Relaxed crystal structures

NbOCl2 (Immm), no spin, relaxed in r2SCAN:
{"group": "Immm", "cell": {"a": 3.836, "b": 6.726, "c": 14.093}, "sites": [["Nb", "4g", 0, 0.2182, 0], ["O", "4h", 0, 0.2714, 0.5], ["Cl", "4i", 0, 0, 0.1386], ["Cl", "4j", 0.5, 0, 0.3806]]}

NbOBr2 (Immm), no spin, relaxed in r2SCAN:
{"group": "Immm", "cell": {"a": 3.844, "b": 7.049, "c": 14.995}, "sites": [["Nb", "4g", 0, 0.2135, 0], ["O", "4h", 0, 0.2783, 0.5], ["Br", "4i", 0, 0, 0.1404], ["Br", "4j", 0.5, 0, 0.3814]]}
